Relaxed structures: P6/mmm HfB2(0001) on F-43m HoAuSn(110)

11 cells of HfB2(0001) on 3 of HoAuSn(110), with [5-4-10] along [1-1-2]; the film is strained by +3.2% and −3.2% in the plane and +0.3% along its normal. The learned potential PET-MAD placed the film on the substrate, for up to three pairs of terminations. DFT then relaxed up to 6 Å on each side of the interface, with the rest of the substrate held and the rest of the film rigid, and the same atoms of each slab alone.

The interface (30 Au, 88 B, 44 Hf, 30 Ho and 30 Sn atoms), relaxed in r2SCAN+rVV10:
222
Lattice="4.6936 6.6378 0 -9.3873 6.6378 0 0 0 50.4" pbc="T T F"
Sn -7.042 6.595 7.204
Sn -2.348 6.595 7.204
Sn 2.345 6.595 7.204
Au -0.001 1.532 7.387
Ho -2.35 3.34 7.41
Ho 2.344 3.34 7.41
Au -4.695 8.17 7.387
Au -0.001 8.17 7.387
Ho -2.35 9.978 7.41
Ho 0 0.022 9.73
Sn -4.694 3.345 9.737
Sn 0 3.345 9.737
Ho -4.693 6.66 9.73
Ho 0 6.66 9.73
Sn -4.694 9.983 9.737
Au -7.04 5.004 9.761
Au -2.346 5.004 9.761
Au 2.347 5.004 9.761
Au 0 1.659 12.123
Ho -2.347 3.319 12.123
Ho 2.347 3.319 12.123
Sn -7.04 6.638 12.123
Sn -2.347 6.638 12.123
Sn 2.347 6.638 12.123
Au -4.694 8.297 12.123
Au 0 8.297 12.123
Ho -2.347 9.957 12.123
Ho 0 0 14.47
Sn -4.694 3.319 14.47
Sn 0 3.319 14.47
Au -7.04 4.978 14.47
Au -2.347 4.978 14.47
Au 2.347 4.978 14.47
Ho -4.694 6.638 14.47
Ho 0 6.638 14.47
Sn -4.694 9.957 14.47
Au 0 1.659 16.817
Ho -2.347 3.319 16.817
Ho 2.347 3.319 16.817
Sn -7.04 6.638 16.817
Sn -2.347 6.638 16.817
Sn 2.347 6.638 16.817
Au -4.694 8.297 16.817
Au 0 8.297 16.817
Ho -2.347 9.957 16.817
Ho 0 0 19.164
Sn -4.694 3.319 19.164
Sn 0 3.319 19.164
Au -7.04 4.978 19.164
Au -2.347 4.978 19.164
Au 2.347 4.978 19.164
Ho -4.694 6.638 19.164
Ho 0 6.638 19.164
Sn -4.694 9.957 19.164
Au 0 1.659 21.51
Ho -2.347 3.319 21.51
Ho 2.347 3.319 21.51
Sn -7.04 6.638 21.51
Sn -2.347 6.638 21.51
Sn 2.347 6.638 21.51
Au -4.694 8.297 21.51
Au 0 8.297 21.51
Ho -2.347 9.957 21.51
Ho 0 0 23.857
Sn -4.694 3.319 23.857
Sn 0 3.319 23.857
Au -7.04 4.978 23.857
Au -2.347 4.978 23.857
Au 2.347 4.978 23.857
Ho -4.694 6.638 23.857
Ho 0 6.638 23.857
Sn -4.694 9.957 23.857
Au -4.682 8.32 26.14
Au -0.015 1.688 26.155
Sn -7.055 6.626 26.206
Sn -2.339 6.605 26.226
Sn 2.358 6.61 26.172
Au 0.002 8.308 26.173
Ho -7.038 9.957 26.233
Ho -2.347 9.987 26.243
Ho -2.358 3.362 26.314
Ho 0.108 6.384 28.374
Ho -4.71 6.588 28.421
Ho -4.75 13.15 28.388
Sn -0.112 9.792 28.636
Sn 0.006 3.04 28.682
Au -7.062 4.997 28.735
Sn -4.653 9.765 28.657
Au 2.391 4.753 28.785
Au -2.344 4.954 28.83
Hf -3.405 2.461 31.149
Hf 2.143 3.096 31.096
Hf -0.423 1.301 31.244
Hf -0.859 4.337 31.205
Hf -3.845 5.498 31.243
Hf 1.724 6.14 31.229
Hf -6.848 6.694 31.18
Hf -1.292 7.295 31.205
Hf -4.296 8.462 31.239
Hf -1.747 10.334 31.151
Hf -4.706 11.549 31.17
B -1.568 2.695 32.886
B 0.294 2.898 32.887
B -4.569 3.881 32.88
B -2.71 4.087 32.888
B 0.995 4.5 32.878
B 2.84 4.691 32.874
B -5.708 5.289 32.883
B -2.006 5.702 32.901
B -0.14 5.912 32.901
B 3.546 6.304 32.89
B -8.677 6.508 32.889
B -5.009 6.898 32.905
B -3.13 7.105 32.904
B 0.557 7.522 32.888
B 2.421 7.725 32.898
B -7.969 8.124 32.873
B -6.13 8.316 32.876
B -2.428 8.716 32.88
B -0.571 8.919 32.874
B -5.42 9.926 32.87
B -3.567 10.125 32.873
B -2.863 11.734 32.879
Hf -0.43 1.281 34.626
Hf -3.424 2.484 34.626
Hf 2.129 3.089 34.621
Hf -0.86 4.296 34.627
Hf -3.851 5.495 34.627
Hf 1.704 6.104 34.629
Hf -6.84 6.706 34.628
Hf -1.288 7.315 34.629
Hf -4.279 8.519 34.627
Hf -1.719 10.326 34.622
Hf -4.703 11.532 34.621
B -1.579 2.684 36.362
B 0.283 2.886 36.362
B -4.566 3.891 36.362
B -2.704 4.093 36.362
B 0.981 4.495 36.362
B 2.843 4.697 36.362
B -5.691 5.3 36.362
B -2.006 5.702 36.362
B -0.144 5.904 36.362
B 3.541 6.305 36.362
B -8.678 6.507 36.362
B -4.992 6.908 36.362
B -3.131 7.11 36.362
B 0.555 7.512 36.362
B 2.416 7.714 36.362
B -7.979 8.115 36.362
B -6.118 8.317 36.362
B -2.432 8.719 36.362
B -0.571 8.921 36.362
B -5.419 9.925 36.362
B -3.558 10.128 36.362
B -2.859 11.736 36.362
Hf -0.435 1.277 38.106
Hf -3.422 2.484 38.106
Hf 2.125 3.087 38.106
Hf -0.861 4.294 38.106
Hf -3.848 5.501 38.106
Hf 1.699 6.105 38.106
Hf -6.835 6.708 38.106
Hf -1.288 7.311 38.106
Hf -4.275 8.518 38.106
Hf -1.715 10.329 38.106
Hf -4.702 11.536 38.106
B -1.579 2.682 39.827
B 0.283 2.885 39.828
B -4.566 3.889 39.827
B -2.704 4.092 39.828
B 0.981 4.492 39.827
B 2.843 4.695 39.828
B -5.691 5.299 39.828
B -2.006 5.699 39.827
B -0.144 5.902 39.828
B 3.541 6.302 39.827
B -8.678 6.506 39.828
B -4.993 6.906 39.827
B -3.131 7.109 39.828
B 0.554 7.509 39.827
B 2.416 7.713 39.828
B -7.98 8.113 39.827
B -6.117 8.316 39.828
B -2.433 8.716 39.827
B -0.57 8.919 39.828
B -5.42 9.923 39.827
B -3.557 10.126 39.828
B -2.86 11.733 39.827
Hf -0.436 1.275 41.574
Hf -3.423 2.482 41.574
Hf 2.124 3.086 41.574
Hf -0.862 4.293 41.574
Hf -3.849 5.499 41.574
Hf 1.698 6.103 41.574
Hf -6.836 6.706 41.574
Hf -1.289 7.31 41.574
Hf -4.276 8.517 41.574
Hf -1.716 10.327 41.574
Hf -4.703 11.534 41.574
B -1.585 2.677 43.184
B 0.293 2.889 43.183
B -4.572 3.884 43.184
B -2.694 4.096 43.183
B 0.975 4.487 43.184
B 2.853 4.699 43.183
B -5.681 5.303 43.183
B -2.012 5.694 43.184
B -0.134 5.906 43.183
B 3.535 6.298 43.184
B -8.668 6.51 43.183
B -4.999 6.901 43.184
B -3.12 7.113 43.183
B 0.548 7.505 43.184
B 2.426 7.716 43.183
B -7.986 8.108 43.184
B -6.107 8.32 43.183
B -2.439 8.711 43.184
B -0.56 8.923 43.183
B -5.425 9.918 43.184
B -3.547 10.13 43.183
B -2.865 11.729 43.184

The strained slab of P6/mmm HfB2(0001) alone (88 B and 44 Hf atoms), relaxed in r2SCAN+rVV10:
132
Lattice="4.6936 6.6378 0 -9.3873 6.6378 0 0 0 25.6" pbc="T T F"
Hf -0.438 1.26 6.811
Hf -3.425 2.467 6.811
Hf 2.122 3.071 6.811
Hf -0.865 4.277 6.811
Hf -3.852 5.484 6.811
Hf 1.695 6.088 6.811
Hf -6.838 6.691 6.811
Hf -1.292 7.295 6.811
Hf -4.278 8.502 6.811
Hf -1.718 10.312 6.811
Hf -4.705 11.519 6.811
B -1.582 2.67 8.493
B 0.279 2.868 8.493
B -4.569 3.877 8.493
B -2.708 4.075 8.493
B 0.978 4.48 8.493
B 2.839 4.678 8.493
B -5.695 5.282 8.493
B -2.009 5.687 8.493
B -0.148 5.885 8.493
B 3.538 6.291 8.493
B -8.682 6.488 8.493
B -4.995 6.894 8.493
B -3.135 7.092 8.493
B 0.552 7.498 8.493
B 2.412 7.695 8.493
B -7.982 8.101 8.493
B -6.121 8.299 8.493
B -2.435 8.704 8.493
B -0.575 8.902 8.493
B -5.422 9.911 8.493
B -3.561 10.109 8.493
B -2.862 11.722 8.493
Hf -0.438 1.26 10.234
Hf -3.425 2.467 10.234
Hf 2.122 3.071 10.234
Hf -0.865 4.277 10.234
Hf -3.852 5.484 10.234
Hf 1.695 6.088 10.234
Hf -6.838 6.691 10.234
Hf -1.292 7.295 10.234
Hf -4.278 8.502 10.234
Hf -1.718 10.312 10.234
Hf -4.705 11.519 10.234
B -1.582 2.668 11.969
B 0.279 2.87 11.97
B -4.569 3.875 11.969
B -2.708 4.077 11.97
B 0.978 4.478 11.969
B 2.84 4.68 11.97
B -5.694 5.284 11.97
B -2.009 5.685 11.969
B -0.147 5.887 11.97
B 3.538 6.288 11.969
B -8.681 6.491 11.97
B -4.996 6.892 11.969
B -3.134 7.094 11.97
B 0.551 7.495 11.969
B 2.413 7.697 11.97
B -7.983 8.099 11.969
B -6.121 8.301 11.97
B -2.436 8.702 11.969
B -0.574 8.904 11.97
B -5.423 9.909 11.969
B -3.561 10.111 11.97
B -2.862 11.72 11.969
Hf -0.438 1.261 13.713
Hf -3.425 2.468 13.713
Hf 2.122 3.071 13.713
Hf -0.865 4.278 13.713
Hf -3.852 5.485 13.713
Hf 1.695 6.088 13.713
Hf -6.838 6.692 13.713
Hf -1.292 7.295 13.713
Hf -4.278 8.502 13.713
Hf -1.718 10.312 13.713
Hf -4.705 11.519 13.713
B -1.583 2.665 15.435
B 0.28 2.869 15.436
B -4.57 3.872 15.435
B -2.707 4.075 15.436
B 0.977 4.476 15.435
B 2.84 4.679 15.436
B -5.694 5.282 15.436
B -2.009 5.683 15.435
B -0.147 5.886 15.436
B 3.538 6.286 15.435
B -8.681 6.489 15.436
B -4.996 6.889 15.435
B -3.134 7.093 15.436
B 0.551 7.493 15.435
B 2.413 7.696 15.436
B -7.983 8.096 15.435
B -6.121 8.3 15.436
B -2.436 8.7 15.435
B -0.574 8.903 15.436
B -5.423 9.907 15.435
B -3.56 10.11 15.436
B -2.863 11.717 15.435
Hf -0.439 1.259 17.182
Hf -3.426 2.466 17.182
Hf 2.121 3.069 17.182
Hf -0.866 4.276 17.182
Hf -3.852 5.483 17.182
Hf 1.694 6.086 17.182
Hf -6.839 6.69 17.182
Hf -1.292 7.293 17.182
Hf -4.279 8.5 17.182
Hf -1.719 10.31 17.182
Hf -4.706 11.517 17.182
B -1.589 2.661 18.792
B 0.29 2.873 18.79
B -4.575 3.868 18.792
B -2.697 4.079 18.79
B 0.972 4.471 18.792
B 2.85 4.683 18.79
B -5.684 5.286 18.79
B -2.015 5.678 18.792
B -0.137 5.89 18.79
B 3.532 6.281 18.792
B -8.671 6.493 18.79
B -5.002 6.885 18.792
B -3.124 7.096 18.79
B 0.545 7.488 18.792
B 2.423 7.7 18.79
B -7.989 8.092 18.792
B -6.111 8.303 18.79
B -2.442 8.695 18.792
B -0.564 8.907 18.79
B -5.429 9.902 18.792
B -3.55 10.114 18.79
B -2.869 11.712 18.792

The interface (30 Au, 88 B, 44 Hf, 30 Ho and 30 Sn atoms), relaxed in r2SCAN+rVV10:
222
Lattice="4.6936 6.6378 0 -9.3873 6.6378 0 0 0 50.4" pbc="T T F"
Sn -7.042 6.595 7.383
Sn -2.348 6.595 7.383
Sn 2.345 6.595 7.383
Au -0.001 1.532 7.566
Ho -2.35 3.34 7.59
Ho 2.344 3.34 7.59
Au -4.695 8.17 7.566
Au -0.001 8.17 7.566
Ho -2.35 9.978 7.59
Ho 0 0.022 9.91
Sn -4.694 3.345 9.917
Sn 0 3.345 9.917
Au -7.04 5.004 9.941
Au -2.346 5.004 9.941
Au 2.347 5.004 9.941
Ho -4.693 6.66 9.91
Ho 0 6.66 9.91
Sn -4.694 9.983 9.917
Au 0 1.659 12.303
Ho -2.347 3.319 12.303
Ho 2.347 3.319 12.303
Sn -7.04 6.638 12.303
Sn -2.347 6.638 12.303
Sn 2.347 6.638 12.303
Au -4.694 8.297 12.303
Au 0 8.297 12.303
Ho -2.347 9.957 12.303
Ho 0 0 14.649
Sn -4.694 3.319 14.649
Sn 0 3.319 14.649
Au -7.04 4.978 14.649
Au -2.347 4.978 14.649
Au 2.347 4.978 14.649
Ho -4.694 6.638 14.649
Ho 0 6.638 14.649
Sn -4.694 9.957 14.649
Au 0 1.659 16.996
Ho -2.347 3.319 16.996
Ho 2.347 3.319 16.996
Sn -7.04 6.638 16.996
Sn -2.347 6.638 16.996
Sn 2.347 6.638 16.996
Au -4.694 8.297 16.996
Au 0 8.297 16.996
Ho -2.347 9.957 16.996
Ho 0 0 19.343
Sn -4.694 3.319 19.343
Sn 0 3.319 19.343
Au -7.04 4.978 19.343
Au -2.347 4.978 19.343
Au 2.347 4.978 19.343
Ho -4.694 6.638 19.343
Ho 0 6.638 19.343
Sn -4.694 9.957 19.343
Au 0 1.659 21.69
Ho -2.347 3.319 21.69
Ho 2.347 3.319 21.69
Sn -7.04 6.638 21.69
Sn -2.347 6.638 21.69
Sn 2.347 6.638 21.69
Au -4.694 8.297 21.69
Au 0 8.297 21.69
Ho -2.347 9.957 21.69
Ho 0 0 24.037
Sn -4.694 3.319 24.037
Sn 0 3.319 24.037
Au -7.04 4.978 24.037
Au -2.347 4.978 24.037
Au 2.347 4.978 24.037
Ho -4.694 6.638 24.037
Ho 0 6.638 24.037
Sn -4.694 9.957 24.037
Ho -7.049 9.884 26.333
Au -0.007 1.586 26.384
Ho -2.349 3.282 26.371
Sn -2.375 6.621 26.386
Sn 2.311 6.597 26.381
Au -4.669 8.297 26.352
Au -0.031 8.292 26.358
Ho -2.333 9.969 26.381
Sn -7.051 6.622 26.478
Au 2.279 4.773 28.65
Sn -4.673 3.355 28.675
Sn -0.064 3.383 28.666
Au -2.443 4.967 28.667
Sn -4.627 10.088 28.699
Au -6.942 5.011 28.779
Ho -0.072 6.705 28.774
Ho 4.246 6.759 28.924
Ho -4.653 6.983 28.932
B -3.988 8.872 30.829
B -2.008 1.427 30.913
B -0.158 1.651 30.931
B 2.4 3.46 30.93
B 3.103 5.065 30.923
B -3.538 5.838 30.925
B 1.978 6.46 30.863
B -6.546 7.064 30.879
B -2.835 7.459 30.873
B -5.869 8.665 30.869
B -0.296 9.24 30.882
B -3.293 10.5 30.894
B -1.431 10.681 30.886
B -3.125 2.823 30.951
B 0.537 3.264 30.968
B -2.437 4.439 30.952
B -0.572 4.676 30.958
B -5.436 5.654 30.974
B -8.421 6.875 30.971
B -1.02 7.65 30.981
B -4.428 11.93 31.005
B 0.114 6.238 31.091
Hf -1.307 3.044 32.628
Hf -4.288 4.25 32.626
Hf -7.28 5.474 32.634
Hf 3.805 6.669 32.644
Hf -4.707 7.282 32.606
Hf 0.829 7.87 32.634
Hf -7.698 8.477 32.61
Hf -2.153 9.082 32.602
Hf -5.15 10.287 32.612
Hf 1.271 4.854 32.67
Hf -1.74 6.071 32.665
B -2.018 1.437 34.377
B -0.158 1.638 34.368
B -3.147 2.845 34.369
B 0.543 3.242 34.369
B 2.401 3.446 34.368
B -2.449 4.454 34.369
B -0.587 4.656 34.365
B 3.104 5.057 34.366
B -5.435 5.662 34.365
B -3.578 5.864 34.362
B 0.112 6.268 34.384
B 1.974 6.47 34.368
B -8.418 6.869 34.367
B -6.554 7.072 34.363
B -2.875 7.476 34.365
B -1.014 7.676 34.371
B -5.853 8.678 34.364
B -4.003 8.88 34.363
B -0.313 9.283 34.36
B -3.301 10.487 34.36
B -1.443 10.691 34.356
B -4.424 11.897 34.367
Hf -1.302 3.047 36.096
Hf -4.289 4.254 36.096
Hf 1.258 4.857 36.096
Hf -7.276 5.461 36.096
Hf -1.729 6.064 36.096
Hf 3.818 6.668 36.096
Hf -4.716 7.271 36.096
Hf 0.831 7.875 36.096
Hf -7.703 8.478 36.096
Hf -2.156 9.081 36.096
Hf -5.143 10.288 36.096
B -2.02 1.437 37.839
B -0.158 1.639 37.839
B -3.145 2.846 37.839
B 0.54 3.247 37.839
B 2.402 3.449 37.839
B -2.447 4.454 37.839
B -0.585 4.656 37.839
B 3.1 5.058 37.839
B -5.433 5.661 37.839
B -3.572 5.863 37.839
B 0.114 6.265 37.839
B 1.975 6.467 37.839
B -8.42 6.868 37.839
B -6.559 7.07 37.839
B -2.873 7.471 37.839
B -1.011 7.673 37.839
B -5.86 8.678 37.839
B -3.998 8.88 37.839
B -0.313 9.282 37.839
B -3.3 10.489 37.839
B -1.438 10.691 37.839
B -4.425 11.898 37.839
Hf -1.304 3.047 39.572
Hf -4.291 4.254 39.572
Hf 1.256 4.857 39.572
Hf -7.278 5.461 39.572
Hf -1.731 6.064 39.572
Hf 3.816 6.668 39.572
Hf -4.718 7.271 39.572
Hf 0.829 7.875 39.572
Hf -7.705 8.478 39.572
Hf -2.158 9.082 39.572
Hf -5.145 10.288 39.572
B -2.025 1.437 41.279
B -0.161 1.636 41.281
B -3.148 2.843 41.281
B 0.535 3.247 41.279
B 2.399 3.447 41.281
B -2.452 4.454 41.279
B -0.588 4.654 41.281
B 3.095 5.058 41.279
B -5.438 5.661 41.279
B -3.575 5.86 41.281
B 0.109 6.265 41.279
B 1.972 6.464 41.281
B -8.425 6.868 41.279
B -6.561 7.067 41.281
B -2.878 7.472 41.279
B -1.014 7.671 41.281
B -5.865 8.678 41.279
B -4.001 8.878 41.281
B -0.318 9.282 41.279
B -3.305 10.489 41.279
B -1.441 10.688 41.281
B -4.428 11.895 41.281
Hf -1.304 3.048 42.998
Hf -4.291 4.255 42.998
Hf 1.256 4.859 42.998
Hf -7.278 5.462 42.998
Hf -1.731 6.065 42.998
Hf 3.816 6.669 42.998
Hf -4.718 7.272 42.998
Hf 0.829 7.876 42.998
Hf -7.705 8.479 42.998
Hf -2.158 9.083 42.998
Hf -5.145 10.289 42.998

The strained slab of P6/mmm HfB2(0001) alone (88 B and 44 Hf atoms), relaxed in r2SCAN+rVV10:
132
Lattice="4.6936 6.6378 0 -9.3873 6.6378 0 0 0 25.6" pbc="T T F"
B -0.15 1.635 6.759
B -3.137 2.842 6.759
B 0.513 3.207 6.758
B 2.41 3.445 6.758
B -2.474 4.414 6.758
B -0.577 4.652 6.758
B 3.073 5.017 6.758
B -5.461 5.621 6.759
B -3.563 5.859 6.759
B 0.086 6.224 6.759
B 1.984 6.463 6.759
B -8.447 6.827 6.758
B -6.55 7.066 6.758
B -2.901 7.431 6.758
B -1.003 7.669 6.759
B 2.647 8.035 6.758
B -5.887 8.638 6.758
B -3.99 8.876 6.759
B -0.341 9.241 6.758
B -3.327 10.448 6.758
B -1.43 10.686 6.759
B -4.417 11.893 6.759
Hf -1.312 3.025 8.374
Hf -4.299 4.231 8.374
Hf 1.248 4.835 8.374
Hf -7.286 5.438 8.375
Hf -1.738 6.042 8.374
Hf 3.809 6.645 8.374
Hf -4.725 7.248 8.374
Hf 0.822 7.852 8.374
Hf -7.712 8.455 8.374
Hf -2.165 9.059 8.374
Hf -5.152 10.266 8.374
B -0.169 1.616 10.148
B -3.156 2.823 10.148
B 0.532 3.226 10.148
B 2.392 3.426 10.148
B -2.455 4.433 10.148
B -0.595 4.633 10.148
B 3.092 5.036 10.148
B -5.442 5.64 10.148
B -3.582 5.84 10.148
B 0.105 6.243 10.148
B 1.965 6.444 10.148
B -8.429 6.847 10.148
B -6.569 7.047 10.148
B -2.882 7.45 10.148
B -1.022 7.651 10.148
B 2.665 8.053 10.148
B -5.869 8.657 10.148
B -4.009 8.857 10.148
B -0.321 9.26 10.148
B -3.308 10.467 10.148
B -1.449 10.668 10.148
B -4.436 11.874 10.148
Hf -1.312 3.025 11.889
Hf -4.299 4.231 11.889
Hf 1.248 4.835 11.889
Hf -7.286 5.438 11.889
Hf -1.739 6.042 11.889
Hf 3.809 6.645 11.889
Hf -4.725 7.249 11.889
Hf 0.822 7.852 11.889
Hf -7.712 8.455 11.889
Hf -2.165 9.059 11.889
Hf -5.152 10.266 11.889
B -0.168 1.617 13.633
B -3.155 2.824 13.633
B 0.531 3.225 13.632
B 2.393 3.427 13.633
B -2.456 4.432 13.632
B -0.594 4.634 13.633
B 3.091 5.035 13.632
B -5.443 5.639 13.632
B -3.581 5.841 13.633
B 0.104 6.242 13.632
B 1.966 6.444 13.633
B -8.43 6.846 13.632
B -6.568 7.048 13.633
B -2.883 7.449 13.632
B -1.021 7.651 13.633
B 2.664 8.052 13.632
B -5.87 8.656 13.632
B -4.008 8.858 13.633
B -0.323 9.259 13.632
B -3.309 10.466 13.632
B -1.448 10.668 13.633
B -4.435 11.875 13.633
Hf -1.314 3.025 15.365
Hf -4.301 4.231 15.365
Hf 1.246 4.835 15.365
Hf -7.288 5.438 15.365
Hf -1.74 6.042 15.365
Hf 3.807 6.645 15.365
Hf -4.727 7.249 15.365
Hf 0.82 7.852 15.365
Hf -7.714 8.456 15.365
Hf -2.167 9.059 15.365
Hf -5.154 10.266 15.365
B -0.17 1.614 17.074
B -3.157 2.821 17.074
B 0.526 3.225 17.073
B 2.39 3.424 17.074
B -2.461 4.432 17.073
B -0.597 4.631 17.074
B 3.086 5.035 17.073
B -5.448 5.639 17.073
B -3.584 5.838 17.074
B 0.099 6.242 17.073
B 1.963 6.441 17.074
B -8.435 6.846 17.073
B -6.571 7.045 17.074
B -2.888 7.449 17.073
B -1.024 7.648 17.074
B 2.659 8.053 17.073
B -5.875 8.656 17.073
B -4.011 8.855 17.074
B -0.328 9.259 17.073
B -3.315 10.466 17.073
B -1.45 10.665 17.074
B -4.437 11.872 17.074
Hf -1.314 3.026 18.791
Hf -4.301 4.233 18.791
Hf 1.246 4.836 18.791
Hf -7.287 5.439 18.791
Hf -1.74 6.043 18.791
Hf 3.807 6.646 18.791
Hf -4.727 7.25 18.791
Hf 0.82 7.853 18.791
Hf -7.714 8.457 18.791
Hf -2.167 9.06 18.791
Hf -5.154 10.267 18.791
